Relaxed surfaces of BaCu2Se2 (Pnma)

Miller indices refer to the conventional cell with roughly a = 9.6 Å, b = 4.2 Å, c = 10.8 Å. A slab's termination, or an adsorbate's site, needn't be the most stable one. Unless it was free, the lattice is the bulk crystal's, which may come from another functional.

A (210) slab (16 Ba, 32 Cu and 32 Se atoms), relaxed in r2SCAN:
80
Lattice="10.7876 0 0 0 12.7321 0 0 0 27.8318" pbc="T T F"
Se 3.336 5.769 7.725
Se 2.058 12.135 7.725
Ba 2.12 2.707 8.199
Ba 3.274 9.073 8.199
Cu 1.224 6.305 8.566
Cu 4.17 12.672 8.566
Cu 0.111 0.04 8.658
Se 5.147 2.096 8.724
Cu 5.282 6.406 8.658
Se 0.246 8.462 8.724
Se 10.466 4.543 9.301
Se 5.715 10.909 9.301
Se 9.076 0.845 9.824
Se 7.106 7.211 9.824
Ba 7.436 3.854 9.953
Ba 8.746 10.22 9.953
Cu 6.103 0.417 10.202
Cu 10.078 6.783 10.202
Cu 0.391 0.33 11.032
Cu 4.326 2.441 10.96
Cu 10.412 2.737 11.015
Cu 5.003 6.696 11.032
Cu 1.067 8.807 10.96
Cu 5.769 9.103 11.015
Ba 1.954 5.31 11.55
Ba 3.44 11.676 11.55
Se 1.964 2.022 11.659
Se 3.429 8.388 11.659
Se 4.986 4.557 12.138
Se 0.408 10.923 12.138
Se 5.835 0.928 12.57
Se 10.347 7.294 12.57
Se 8.986 3.607 12.954
Se 7.195 9.973 12.954
Ba 8.845 0.189 13.227
Ba 7.336 6.555 13.227
Cu 6.619 3.076 13.452
Cu 9.562 9.442 13.452
Cu 0.459 2.897 13.621
Cu 4.935 9.263 13.621
Cu 10.328 5.4 14.21
Cu 5.853 11.766 14.21
Cu 4.169 5.221 14.38
Cu 1.225 11.587 14.38
Ba 3.451 1.742 14.605
Ba 1.943 8.108 14.605
Se 1.801 4.691 14.878
Se 3.592 11.057 14.878
Se 0.441 1.003 15.262
Se 4.953 7.369 15.262
Se 5.802 3.74 15.694
Se 10.38 10.106 15.694
Se 8.823 6.276 16.173
Se 7.358 12.642 16.173
Ba 8.834 2.988 16.281
Ba 7.347 9.354 16.281
Cu 5.785 1.601 16.8
Cu 0.375 5.56 16.817
Cu 10.397 7.967 16.8
Cu 5.018 11.926 16.817
Cu 6.461 5.856 16.872
Cu 9.72 12.222 16.872
Cu 0.709 1.514 17.63
Cu 4.685 7.881 17.63
Ba 3.352 4.443 17.879
Ba 2.042 10.809 17.879
Se 3.682 1.086 18.008
Se 1.712 7.452 18.008
Se 0.321 3.754 18.53
Se 5.073 10.12 18.53
Se 5.64 6.201 19.107
Se 10.541 12.567 19.107
Cu 5.505 1.891 19.174
Cu 10.676 8.257 19.174
Cu 9.564 1.992 19.265
Cu 6.618 8.358 19.265
Ba 8.668 5.59 19.633
Ba 7.514 11.956 19.633
Se 7.452 2.528 20.107
Se 8.729 8.894 20.107

A (210) slab (16 Ba, 32 Cu and 32 Se atoms), relaxed in r2SCAN:
80
Lattice="10.7876 0 0 0 12.7321 0 0 0 27.9939" pbc="T T F"
Se 10.381 1.853 7.838
Se 5.801 8.219 7.838
Ba 7.43 0.997 8.414
Se 7.242 4.445 8.359
Ba 8.751 7.363 8.414
Se 8.939 10.811 8.359
Cu 9.403 3.626 9.005
Cu 6.778 9.992 9.005
Cu 5.171 4.044 9.379
Cu 0.223 10.41 9.379
Cu 10.335 0.06 9.457
Cu 5.847 6.426 9.457
Ba 1.876 2.531 9.872
Ba 3.518 8.897 9.872
Se 3.552 5.581 10.219
Cu 1.267 6.136 10.212
Se 1.842 11.947 10.219
Cu 4.127 12.502 10.212
Se 5.004 1.929 10.521
Se 0.389 8.295 10.521
Se 10.397 4.59 10.992
Se 5.784 10.956 10.992
Se 8.924 0.891 11.495
Se 7.258 7.257 11.495
Ba 7.367 3.865 11.714
Ba 8.815 10.231 11.714
Cu 6.527 0.36 11.963
Cu 9.654 6.726 11.963
Cu 0.444 0.146 12.076
Cu 4.95 6.512 12.076
Cu 10.347 2.639 12.683
Cu 5.835 9.005 12.683
Cu 4.21 2.433 12.827
Cu 1.184 8.799 12.827
Ba 1.959 5.245 13.245
Ba 3.435 11.611 13.245
Se 1.815 1.908 13.325
Se 3.579 8.274 13.325
Se 5.013 4.587 13.779
Se 0.381 10.953 13.779
Se 5.775 0.944 14.214
Se 10.407 7.31 14.214
Ba 8.829 0.286 14.749
Se 8.973 3.623 14.669
Ba 7.352 6.652 14.749
Se 7.208 9.99 14.669
Cu 6.578 3.098 15.167
Cu 9.604 9.465 15.167
Cu 0.441 2.893 15.311
Cu 4.953 9.259 15.311
Cu 10.344 5.385 15.918
Cu 5.838 11.751 15.918
Cu 4.261 5.172 16.031
Cu 1.133 11.538 16.031
Ba 3.421 1.666 16.28
Ba 1.973 8.032 16.28
Se 1.864 4.64 16.498
Se 3.53 11.006 16.498
Se 0.39 0.942 17.002
Se 5.004 7.308 17.002
Se 5.783 3.603 17.472
Se 10.398 9.969 17.472
Cu 6.661 5.762 17.782
Se 8.945 6.317 17.775
Cu 9.521 12.128 17.782
Se 7.236 12.683 17.775
Ba 8.912 3.001 18.122
Ba 7.27 9.367 18.122
Cu 0.453 5.472 18.537
Cu 4.941 11.838 18.537
Cu 5.617 1.487 18.615
Cu 10.565 7.853 18.615
Cu 1.384 1.906 18.988
Cu 4.01 8.272 18.988
Se 3.545 1.087 19.635
Ba 3.357 4.535 19.58
Se 1.848 7.453 19.635
Ba 2.036 10.901 19.58
Se 0.407 3.678 20.156
Se 4.987 10.045 20.156

A (111) slab (12 Ba, 24 Cu and 24 Se atoms), relaxed in r2SCAN:
60
Lattice="10.454 0 0 1.6842 11.4517 0 0 0 27.256" pbc="T T F"
Se 2.469 0.802 8.283
Cu 4.914 10.151 8.619
Ba 0.639 4.232 8.942
Ba 1.626 10.09 8.911
Se 9.459 1.627 9.501
Se 5.262 8.174 9.67
Se 8.945 9.634 9.676
Cu 7.79 3.284 9.791
Cu 9.78 7.401 9.827
Cu 3.492 2.195 9.887
Se 1.657 7.035 10.062
Se 8.357 5.517 10.346
Se 5.802 2.216 10.406
Cu 1.286 1.185 10.513
Cu 7.912 0.272 10.751
Cu 7.488 7.87 10.779
Ba 5.099 5.297 11.028
Ba 6.319 10.853 11.273
Cu 3.539 8.421 11.363
Se 2.195 3.35 11.593
Se 2.745 10.711 12.029
Cu 1.589 5.706 12.114
Ba 9.449 3.055 12.536
Ba 10.506 8.785 12.583
Cu 5.926 2.281 12.822
Cu 8.07 6.136 12.798
Cu 1.991 1.287 13.117
Se 7.848 0.348 13.179
Se 7.187 8.376 13.324
Se 3.493 6.927 13.367
Se 6.635 4.366 13.932
Se 10.329 5.814 13.889
Cu 10.148 0.003 14.139
Se 4.291 0.942 14.077
Cu 7.897 10.461 14.434
Cu 5.753 6.606 14.458
Ba 3.316 3.956 14.673
Ba 4.373 9.686 14.72
Cu 1.779 7.036 15.142
Se 0.623 2.031 15.227
Se 11.628 9.392 15.663
Cu 10.284 4.321 15.893
Ba 7.503 1.888 15.983
Ba 8.723 7.444 16.228
Cu 4.226 1.018 16.505
Cu 6.334 4.871 16.476
Cu 0.398 0.104 16.743
Se 8.02 10.526 16.85
Se 5.466 7.224 16.91
Se 1.711 5.706 17.194
Cu 4.043 5.341 17.429
Cu 10.331 10.546 17.369
Cu 6.032 9.458 17.465
Se 4.878 3.108 17.58
Se 8.561 4.568 17.586
Se 4.364 11.114 17.755
Ba 1.742 2.651 18.345
Ba 2.729 8.51 18.314
Cu 8.909 2.59 18.637
Se 9.669 0.488 18.973

A (201) slab (24 Ba, 48 Cu and 48 Se atoms), relaxed in r2SCAN with the first 46 atoms held:
120
Lattice="8.3921 0 0 0 23.6044 0 0 0 28.9277" pbc="T T F"
Se 1.049 14.983 12.133
Se 5.245 14.983 12.133
Cu 1.049 17.46 12.075
Cu 5.245 17.46 12.075
Ba 1.049 20.851 12.276
Ba 5.245 20.851 12.276
Se 1.049 10.799 12.546
Se 5.245 10.799 12.546
Cu 1.049 4.043 12.557
Cu 5.245 4.043 12.557
Se 1.049 1.585 12.841
Se 5.245 1.585 12.841
Cu 3.147 0.12 12.893
Cu 7.343 0.12 12.893
Ba 1.049 7.614 12.913
Ba 5.245 7.614 12.913
Se 3.147 5.161 13.14
Se 7.343 5.161 13.14
Cu 3.147 10.481 13.767
Cu 7.343 10.481 13.767
Cu 1.049 13.123 13.764
Cu 5.245 13.123 13.764
Se 1.049 18.443 14.391
Se 5.245 18.443 14.391
Ba 3.147 15.99 14.619
Ba 7.343 15.99 14.619
Cu 1.049 23.485 14.638
Cu 5.245 23.485 14.638
Se 3.147 22.019 14.69
Se 7.343 22.019 14.69
Se 3.147 12.806 14.985
Se 7.343 12.806 14.985
Cu 3.147 19.562 14.975
Cu 7.343 19.562 14.975
Ba 3.147 2.753 15.256
Ba 7.343 2.753 15.256
Se 3.147 8.621 15.399
Se 7.343 8.621 15.399
Cu 3.147 6.145 15.457
Cu 7.343 6.145 15.457
Se 1.049 5.123 16.509
Se 5.245 5.123 16.509
Cu 1.049 7.599 16.451
Cu 5.245 7.599 16.451
Ba 1.049 10.991 16.652
Ba 5.245 10.991 16.652
Se 1.049 20.528 7.584
Se 5.245 20.546 7.576
Ba 5.245 7.444 8.198
Se 5.245 11.351 8.342
Se 1.049 11.472 8.435
Cu 5.245 13.832 8.475
Cu 1.049 13.902 8.527
Cu 3.148 20.774 8.601
Cu 7.342 20.774 8.601
Se 3.162 15.043 8.661
Se 7.328 15.043 8.661
Ba 1.049 17.549 8.693
Ba 5.245 17.569 8.689
Cu 3.127 10.319 8.877
Cu 7.363 10.319 8.877
Cu 1.049 22.071 9.371
Cu 5.245 22.076 9.373
Se 5.245 4.732 9.845
Se 1.049 4.667 9.992
Se 3.126 8.282 10.287
Se 7.364 8.282 10.287
Cu 1.049 9.81 10.266
Cu 5.245 9.859 10.327
Ba 3.141 2.366 10.432
Ba 7.349 2.366 10.432
Cu 3.122 5.836 10.406
Cu 7.368 5.836 10.406
Se 3.146 22.763 10.511
Se 7.344 22.763 10.511
Ba 3.142 12.688 10.951
Ba 7.348 12.688 10.951
Cu 3.155 16.001 11.027
Cu 7.335 16.001 11.027
Se 3.147 18.445 11.032
Se 7.343 18.445 11.032
Se 5.245 0.915 16.896
Cu 1.049 17.814 16.891
Cu 5.245 17.815 16.889
Se 1.049 0.968 16.986
Cu 3.148 13.808 17.264
Cu 7.343 13.808 17.264
Ba 1.049 21.383 17.278
Ba 5.245 21.368 17.319
Se 1.049 15.367 17.371
Se 5.245 15.367 17.37
Se 3.145 18.919 17.46
Se 7.345 18.919 17.46
Cu 1.049 3.262 18.25
Cu 3.233 0.82 18.306
Cu 7.257 0.82 18.306
Cu 5.245 2.578 18.749
Cu 1.049 13.326 18.729
Cu 5.245 13.324 18.73
Ba 3.165 6.109 18.805
Ba 7.325 6.109 18.805
Se 1.049 8.571 18.876
Se 5.245 8.586 18.879
Cu 3.144 9.758 19.063
Cu 7.346 9.758 19.063
Se 3.146 12.208 19.183
Se 7.344 12.208 19.183
Se 3.084 3.041 19.616
Se 7.406 3.041 19.616
Ba 3.149 16.678 19.621
Ba 7.341 16.678 19.621
Cu 3.152 19.846 19.889
Cu 7.338 19.846 19.889
Se 3.159 22.388 19.87
Se 7.331 22.388 19.87
Cu 1.049 21.155 20.357
Cu 5.245 21.179 20.437
Se 1.049 18.818 20.845
Se 5.245 18.831 20.85
Ba 1.049 0.98 20.86

A (110) slab (12 Ba, 24 Cu and 24 Se atoms), relaxed in r2SCAN:
60
Lattice="10.454 0 0 0 10.7876 0 0 0 27.3977" pbc="T T F"
Ba 9.35 2.13 8.031
Se 0.437 4.876 8.212
Se 6.438 3.507 8.251
Se 0.952 8.998 8.818
Cu 6.118 1.367 9.134
Cu 5.978 5.405 9.367
Cu 1.39 6.74 9.374
Se 7.805 10.438 9.395
Ba 8.753 7.297 9.626
Cu 1.798 0.25 9.675
Ba 3.279 3.516 9.661
Se 4.155 0.44 10.095
Cu 10.387 4.317 10.476
Cu 10.036 10.251 10.522
Se 5.517 7.194 10.747
Se 0.493 1.872 10.88
Cu 6.128 9.689 10.969
Se 1.888 5.802 11.546
Cu 6.343 5.016 11.732
Ba 2.753 8.831 11.721
Ba 7.764 1.913 11.843
Se 8.711 4.989 12.099
Cu 4.273 1.115 12.41
Cu 4.133 5.901 12.545
Se 9.806 8.968 12.647
Se 4.875 3.478 12.792
Cu 0.057 6.632 12.939
Cu 0.281 0.427 13
Se 6.179 10.37 13.345
Ba 1.612 3.401 13.627
Ba 7.158 7.387 13.771
Se 2.591 0.417 14.053
Cu 8.488 10.36 14.398
Cu 8.713 4.156 14.459
Se 3.895 7.309 14.606
Se 9.418 1.819 14.751
Cu 4.637 4.887 14.853
Cu 4.497 9.673 14.988
Se 0.059 5.799 15.299
Ba 1.005 8.874 15.555
Ba 6.017 1.957 15.676
Cu 2.427 5.772 15.666
Se 6.882 4.986 15.852
Cu 2.642 1.098 16.429
Se 8.277 8.915 16.517
Se 3.252 3.594 16.651
Cu 9.188 0.537 16.876
Cu 8.836 6.471 16.922
Se 4.614 10.348 17.303
Ba 5.491 7.272 17.737
Cu 6.972 10.538 17.723
Ba 0.017 3.49 17.771
Se 0.965 0.35 18.003
Cu 7.379 4.047 18.023
Cu 2.792 5.383 18.03
Cu 2.652 9.421 18.263
Se 7.818 1.789 18.58
Se 2.331 7.28 19.146
Se 8.332 5.911 19.186
Ba 9.874 8.657 19.367
